Relaxed structures: P-31c Ti6O(10-11) on P63/mmc Ru(10-11)

1 cell of Ti6O(10-11) on 4 of Ru(10-11), with [1-210] along [2-1-1-3]; the film is strained by +1.2% and −2.3% in the plane and +0.9% along its normal. The learned potential PET-MAD placed the film on the substrate, for up to three pairs of terminations. DFT then relaxed up to 6 Å on each side of the interface, with the rest of the substrate held and the rest of the film rigid, and the same atoms of each slab alone.

The interface (6 O, 48 Ru and 36 Ti atoms), relaxed in r2SCAN+rVV10:
90
Lattice="1.3496 4.8653 0 -9.4471 4.8653 0 0 0 38.4" pbc="T T F"
Ru -8.099 4.692 7.695
Ru -5.4 4.692 7.695
Ru -2.7 4.692 7.695
Ru -0.001 4.692 7.695
Ru -4.049 2.472 7.979
Ru -1.35 2.472 7.979
Ru -8.098 7.337 7.979
Ru -5.398 7.337 7.979
Ru -0.002 0.918 9.651
Ru -6.75 5.783 9.651
Ru -4.051 5.783 9.651
Ru -1.352 5.783 9.651
Ru -5.399 3.544 9.955
Ru -2.7 3.544 9.955
Ru 0 3.544 9.955
Ru -6.748 8.409 9.955
Ru -1.35 2.057 11.704
Ru -8.098 6.922 11.704
Ru -5.399 6.922 11.704
Ru -2.7 6.922 11.704
Ru -6.748 4.677 12.041
Ru -4.049 4.677 12.041
Ru -1.35 4.677 12.041
Ru -8.098 9.542 12.041
Ru -2.704 3.191 13.731
Ru 0.012 3.187 13.745
Ru -5.409 3.186 13.755
Ru -6.741 8.041 13.753
Ru -1.335 0.947 14.074
Ru -8.085 5.802 14.085
Ru -5.404 5.803 14.093
Ru -2.709 5.815 14.069
Ru -1.344 4.318 15.701
Ru -6.761 4.3 15.815
Ru -4.043 4.335 15.771
Ru -8.096 9.181 15.787
Ru -2.719 2.095 16.087
Ru 0.026 2.074 16.148
Ru -6.77 6.948 16.178
Ru -4.051 6.972 16.175
Ru -5.418 5.406 17.817
Ru -2.617 5.426 17.757
Ru -0.022 5.425 17.764
Ru -8.115 5.393 17.878
Ru -1.386 3.137 18.069
Ru -4.04 3.21 18.217
Ru -8.121 8.067 18.305
Ru -5.404 8.053 18.402
Ti -0.088 1.54 19.746
Ti -3.861 5.817 19.661
Ti -6.705 6.176 19.82
Ti -0.869 4.415 19.933
Ti -2.883 2.389 20.349
Ti -5.5 3.727 20.569
Ti -7.166 8.814 20.776
O -3.35 6.862 21.368
Ti -2.746 5.028 22.044
Ti 0.06 5.436 21.998
O 0.74 3.515 22.07
Ti -5.268 6.506 22.184
Ti -8.039 6.489 22.406
Ti -1.123 3.037 22.769
Ti -3.993 2.769 23.137
Ti -6.562 4.253 23.432
Ti -7.912 8.996 23.858
Ti -1.227 5.468 24.297
Ti -4.016 5.37 24.6
Ti -6.567 6.787 24.852
Ti 0.077 1.793 25.26
O -5.9 4.931 25.371
Ti -2.471 3.213 25.501
Ti -5.238 3.072 25.87
O -1.821 1.346 26.032
Ti -7.789 4.504 26.188
Ti 0.209 4.353 26.552
Ti -2.347 5.78 26.852
Ti -5.181 5.727 27.178
Ti -7.751 7.09 27.572
Ti -1.149 2.065 27.861
Ti -3.742 3.554 28.184
Ti -6.567 3.411 28.628
Ti -9.037 4.841 28.869
Ti -1.137 4.528 29.21
Ti -3.525 6.094 29.462
O -7.106 7.853 29.461
Ti -6.285 6.014 29.744
Ti 0.509 2.505 30.078
O -3.019 4.215 30.086
Ti -2.376 2.316 30.322
Ti -4.826 3.705 30.741

The strained slab of P-31c Ti6O(10-11) alone (6 O and 36 Ti atoms), relaxed in r2SCAN+rVV10:
42
Lattice="1.3496 4.8653 0 -9.4471 4.8653 0 0 0 25.6" pbc="T T F"
Ti -1.371 4.96 7.122
Ti -4.039 6.123 7.383
Ti -6.891 6.158 7.725
Ti -0.151 2.655 8.051
Ti -2.923 2.596 8.227
Ti -5.483 4.074 8.66
Ti -6.919 8.674 8.893
O -3.416 7.032 9.08
Ti 0.049 5.357 9.326
Ti -2.691 5.141 9.582
O 0.667 3.458 9.764
Ti -5.269 6.615 9.911
Ti -8.064 6.428 10.211
Ti -1.215 3.005 10.588
Ti -4.016 2.862 10.889
Ti -6.669 4.27 11.264
Ti -8.054 8.995 11.601
Ti -1.246 5.548 11.973
Ti -4.046 5.389 12.312
Ti -6.605 6.822 12.597
Ti 0.039 1.828 13.004
O -5.938 4.965 13.115
Ti -2.509 3.247 13.245
Ti -5.276 3.107 13.614
O -1.859 1.381 13.776
Ti -7.827 4.539 13.932
Ti 0.171 4.387 14.297
Ti -2.385 5.814 14.596
Ti -5.219 5.762 14.922
Ti -7.789 7.124 15.317
Ti -1.187 2.1 15.606
Ti -3.78 3.589 15.928
Ti -6.605 3.446 16.372
Ti -9.074 4.876 16.613
Ti -1.175 4.562 16.954
Ti -3.563 6.128 17.206
O -7.144 7.887 17.205
Ti -6.323 6.049 17.488
Ti 0.471 2.539 17.823
O -3.057 4.25 17.831
Ti -2.414 2.35 18.067
Ti -4.864 3.739 18.485

The interface (6 O, 48 Ru and 36 Ti atoms), relaxed in r2SCAN+rVV10:
90
Lattice="1.3496 4.8653 0 -9.4471 4.8653 0 0 0 38.4" pbc="T T F"
Ru -8.099 4.692 7.651
Ru -5.4 4.692 7.651
Ru -2.7 4.692 7.651
Ru -0.001 4.692 7.651
Ru -4.049 2.472 7.935
Ru -1.35 2.472 7.935
Ru -8.098 7.337 7.935
Ru -5.398 7.337 7.935
Ru -0.002 0.918 9.607
Ru -6.75 5.783 9.607
Ru -4.051 5.783 9.607
Ru -1.352 5.783 9.607
Ru -5.399 3.544 9.911
Ru -2.7 3.544 9.911
Ru 0 3.544 9.911
Ru -6.748 8.409 9.911
Ru -1.35 2.057 11.66
Ru -8.098 6.922 11.66
Ru -5.399 6.922 11.66
Ru -2.7 6.922 11.66
Ru -6.748 4.677 11.997
Ru -4.049 4.677 11.997
Ru -1.35 4.677 11.997
Ru -8.098 9.542 11.997
Ru -5.394 3.177 13.697
Ru -2.7 3.18 13.7
Ru 0.012 3.188 13.707
Ru -6.749 8.049 13.701
Ru -1.332 0.943 14.035
Ru -8.094 5.806 14.043
Ru -5.393 5.801 14.041
Ru -2.699 5.8 14.029
Ru -6.762 4.297 15.724
Ru -4.032 4.299 15.73
Ru -1.333 4.306 15.677
Ru -8.087 9.176 15.757
Ru -2.676 2.063 16.097
Ru 0.015 2.056 16.13
Ru -6.775 6.925 16.116
Ru -4.053 6.928 16.079
Ru -5.421 5.391 17.732
Ru -2.62 5.375 17.736
Ru -8.103 5.388 17.838
Ru 0.032 5.39 17.783
Ru -4.059 3.16 18.149
Ru -1.317 3.201 18.087
Ru -5.378 8.025 18.189
Ru -8.106 8.063 18.196
Ti -3.945 5.734 19.586
Ti -6.692 6.477 19.689
Ti -0.249 1.748 19.817
Ti -2.776 3.169 20.175
Ti -5.705 3.453 20.453
Ti -8.324 4.393 20.535
Ti -0.265 4.402 20.576
O -2.093 1.437 20.843
O -6.175 7.568 21.403
Ti -2.503 5.855 21.768
Ti -5.405 5.795 22.044
Ti -8.083 7.133 22.184
Ti -1.358 2.267 22.516
Ti -4.015 3.589 22.929
Ti -5.49 8.38 23.195
Ti -8.102 9.71 23.552
Ti -1.431 4.708 24.003
Ti -4.006 6.177 24.329
Ti -6.803 5.998 24.642
O -3.326 4.285 24.773
Ti 0.102 2.558 24.881
Ti -2.666 2.423 25.301
O -8.694 5.569 25.431
Ti -5.222 3.833 25.542
Ti -6.67 8.57 25.886
Ti 0.217 5.117 26.263
Ti -2.615 4.998 26.584
Ti -5.183 6.408 26.95
Ti -7.981 6.365 27.24
Ti -1.149 2.85 27.626
Ti -3.991 2.695 27.954
Ti -6.57 4.145 28.248
Ti -8.046 8.838 28.693
O -4.494 7.142 28.759
Ti -1.042 5.431 28.916
Ti -3.829 5.23 29.241
O -0.495 3.571 29.519
Ti -6.334 6.698 29.585
Ti 0.321 1.706 29.75
Ti -2.323 3.075 30.143
Ti -5.24 3.148 30.474
Ti -7.713 4.356 30.801

The strained slab of P-31c Ti6O(10-11) alone (6 O and 36 Ti atoms), relaxed in r2SCAN+rVV10:
42
Lattice="1.3496 4.8653 0 -9.4471 4.8653 0 0 0 25.6" pbc="T T F"
Ti -4.146 5.533 7.122
Ti -6.715 6.667 7.403
Ti -0.202 1.893 7.743
Ti -2.923 3.269 8.115
O -2.04 1.419 8.338
Ti -5.652 3.153 8.266
Ti -8.202 4.63 8.668
Ti -0.142 4.401 8.907
O -6.149 7.596 9.115
Ti -2.568 5.886 9.222
Ti -5.357 5.701 9.574
Ti -8.006 7.135 9.913
Ti -1.39 2.206 10.216
Ti -4.049 3.458 10.668
Ti -5.46 8.31 10.934
Ti 1.335 4.837 11.313
Ti -1.462 4.719 11.657
Ti -4.044 6.122 12.016
Ti -6.819 5.951 12.338
O -3.332 4.254 12.466
Ti 0.09 2.53 12.594
Ti -2.679 2.395 13.015
O -8.707 5.541 13.145
Ti -5.234 3.805 13.255
Ti -6.683 8.543 13.6
Ti 0.204 5.089 13.977
Ti -2.627 4.97 14.297
Ti -5.196 6.38 14.663
Ti -7.994 6.337 14.953
Ti -1.161 2.822 15.34
Ti -4.003 2.667 15.668
Ti -6.583 4.117 15.961
Ti -8.058 8.81 16.406
O -4.507 7.114 16.473
Ti -1.054 5.403 16.629
Ti -3.842 5.202 16.955
O -0.507 3.543 17.232
Ti -6.347 6.67 17.299
Ti 0.309 1.678 17.463
Ti -2.335 3.047 17.857
Ti -5.252 3.121 18.188
Ti -7.725 4.328 18.515

The interface (6 O, 48 Ru and 36 Ti atoms), relaxed in r2SCAN+rVV10:
90
Lattice="1.3496 4.8653 0 -9.4471 4.8653 0 0 0 38.4" pbc="T T F"
Ru -8.099 4.692 7.637
Ru -5.4 4.692 7.637
Ru -2.7 4.692 7.637
Ru -0.001 4.692 7.637
Ru -4.049 2.472 7.921
Ru -1.35 2.472 7.921
Ru -8.098 7.337 7.921
Ru -5.398 7.337 7.921
Ru -0.002 0.918 9.593
Ru -6.75 5.783 9.593
Ru -4.051 5.783 9.593
Ru -1.352 5.783 9.593
Ru -5.399 3.544 9.897
Ru -2.7 3.544 9.897
Ru 0 3.544 9.897
Ru -6.748 8.409 9.897
Ru -1.35 2.057 11.647
Ru -8.098 6.922 11.647
Ru -5.399 6.922 11.647
Ru -2.7 6.922 11.647
Ru -6.748 4.677 11.983
Ru -4.049 4.677 11.983
Ru -1.35 4.677 11.983
Ru -8.098 9.542 11.983
Ru -5.39 3.174 13.683
Ru -2.686 3.184 13.698
Ru -0.006 3.177 13.682
Ru -6.745 8.042 13.676
Ru -1.353 0.938 14.027
Ru -8.095 5.799 14.022
Ru -5.396 5.798 14.011
Ru -2.686 5.803 14.031
Ru -6.721 4.285 15.72
Ru -4.04 4.296 15.672
Ru -8.123 9.147 15.713
Ru -1.352 4.322 15.77
Ru -6.736 6.921 16.034
Ru -2.676 2.07 16.135
Ru -0.034 2.084 16.099
Ru -4.033 6.928 16.089
Ru -8.109 5.401 17.579
Ru -5.354 5.333 17.734
Ru -2.694 5.42 17.77
Ru 0.044 5.375 17.832
Ru -3.993 3.197 18.13
Ru -8.06 7.964 18.145
Ru -1.365 3.23 18.25
Ru -5.458 7.944 18.163
Ti -6.855 5.405 19.593
Ti 0.05 1.734 19.714
Ti -1.504 6.309 19.797
Ti -5.381 2.82 20.096
O -8.698 4.88 20.484
Ti 0.147 4.312 20.649
Ti -2.714 4.081 20.718
Ti -6.764 7.864 20.707
O -3.345 5.976 20.87
Ti -5.144 5.533 21.692
Ti -7.981 5.512 22.183
Ti -1.255 2.023 22.3
Ti -2.596 6.869 22.528
Ti -5.207 8.18 23.016
Ti -8.063 8.053 23.356
Ti -1.218 4.615 23.502
Ti -3.956 4.458 24.05
O -0.516 2.764 24.104
Ti -6.498 5.932 24.396
Ti 0.148 0.897 24.693
O -5.851 4.039 24.82
Ti -2.379 2.303 24.931
Ti -3.831 7.049 25.34
Ti -6.394 8.461 25.619
Ti 0.22 3.474 25.949
Ti -2.357 4.892 26.354
Ti -5.155 4.75 26.674
Ti -7.727 6.186 27.024
Ti -1.117 1.164 27.345
Ti -3.684 2.608 27.706
Ti -5.157 7.283 28.015
O -1.642 5.605 28.183
Ti -7.69 8.755 28.304
Ti -1.006 3.706 28.594
O -7.015 6.886 28.841
Ti -3.503 5.218 29.036
Ti -6.348 4.967 29.287
Ti -8.873 6.447 29.656
Ti -2.224 1.571 29.897
Ti -4.889 2.872 30.212
Ti -6.389 7.753 30.544
Ti 0.414 4.08 30.811

The strained slab of P-31c Ti6O(10-11) alone (6 O and 36 Ti atoms), relaxed in r2SCAN+rVV10:
42
Lattice="1.3496 4.8653 0 -9.4471 4.8653 0 0 0 25.6" pbc="T T F"
Ti -6.832 5.308 7.159
Ti 0.089 1.805 7.568
O -8.718 4.794 7.72
Ti -2.785 1.627 7.759
Ti -5.509 2.993 8.102
Ti -6.878 7.759 8.32
O -3.272 6.015 8.366
Ti 0.227 4.48 8.671
Ti -2.645 4.127 8.868
Ti -5.138 5.589 9.251
Ti -7.972 5.444 9.642
Ti -1.178 2.021 9.981
Ti -2.632 6.819 10.252
Ti -5.243 8.075 10.695
Ti -8.082 8.036 10.992
Ti -1.229 4.597 11.296
Ti -3.999 4.449 11.688
O -0.509 2.728 11.814
Ti -6.548 5.884 12.012
Ti 0.157 0.848 12.345
O -5.87 4.013 12.492
Ti -2.398 2.278 12.603
Ti -3.85 7.024 13.012
Ti -6.413 8.436 13.291
Ti 0.201 3.449 13.621
Ti -2.376 4.867 14.026
Ti -5.174 4.725 14.346
Ti -7.745 6.161 14.696
Ti -1.135 1.139 15.017
Ti -3.703 2.583 15.378
Ti -5.176 7.257 15.687
O -1.66 5.58 15.856
Ti -7.709 8.73 15.976
Ti -1.024 3.681 16.266
O -7.033 6.86 16.514
Ti -3.522 5.192 16.708
Ti -6.366 4.941 16.959
Ti -8.892 6.422 17.328
Ti -2.243 1.545 17.57
Ti -4.907 2.846 17.884
Ti -6.408 7.728 18.216
Ti 0.395 4.055 18.483
